Relaxed crystal structures

KYCo2O5 (P4/mmm), relaxed in r2SCAN+U:
{"group": "P4/mmm", "cell": {"a": 3.815, "c": 7.497}, "sites": [["K", "1a", 0, 0, 0], ["Y", "1b", 0, 0, 0.5], ["Co", "2h", 0.5, 0.5, 0.2395], ["O", "1c", 0.5, 0.5, 0], ["O", "4i", 0, 0.5, 0.3138]]}

KLuCo2O5 (P4/mmm), relaxed in r2SCAN+U:
{"group": "P4/mmm", "cell": {"a": 3.789, "c": 7.448}, "sites": [["K", "1a", 0, 0, 0], ["Lu", "1b", 0, 0, 0.5], ["Co", "2h", 0.5, 0.5, 0.2416], ["O", "1c", 0.5, 0.5, 0], ["O", "4i", 0, 0.5, 0.3179]]}

KYCo2O5 (P2/c), relaxed in r2SCAN+U:
{"group": "P2/c", "cell": {"a": 7.588, "b": 5.937, "c": 5.533, "beta": 91.03}, "sites": [["Y", "2e", 0, 0.6837, 0.25], ["K", "2f", 0.5, 0.6855, 0.25], ["Co", "4g", 0.2613, 0.1718, 0.2586], ["O", "2f", 0.5, 0.2159, 0.25], ["O", "4g", 0.164, 0.3985, 0.4283], ["O", "4g", 0.1969, 0.0864, 0.9423]]}

KYCo2O5 (P-421m), relaxed in r2SCAN+U:
{"group": "P-42_1m", "cell": {"a": 5.406, "c": 7.568}, "sites": [["K", "2a", 0, 0, 0], ["Y", "2b", 0, 0, 0.5], ["Co", "2c", 0, 0.5, 0.2339], ["Co", "2c", 0, 0.5, 0.7484], ["O", "2c", 0, 0.5, 0.0016], ["O", "4e", 0.2368, 0.7368, 0.3233], ["O", "4e", 0.2367, 0.7367, 0.6921]]}
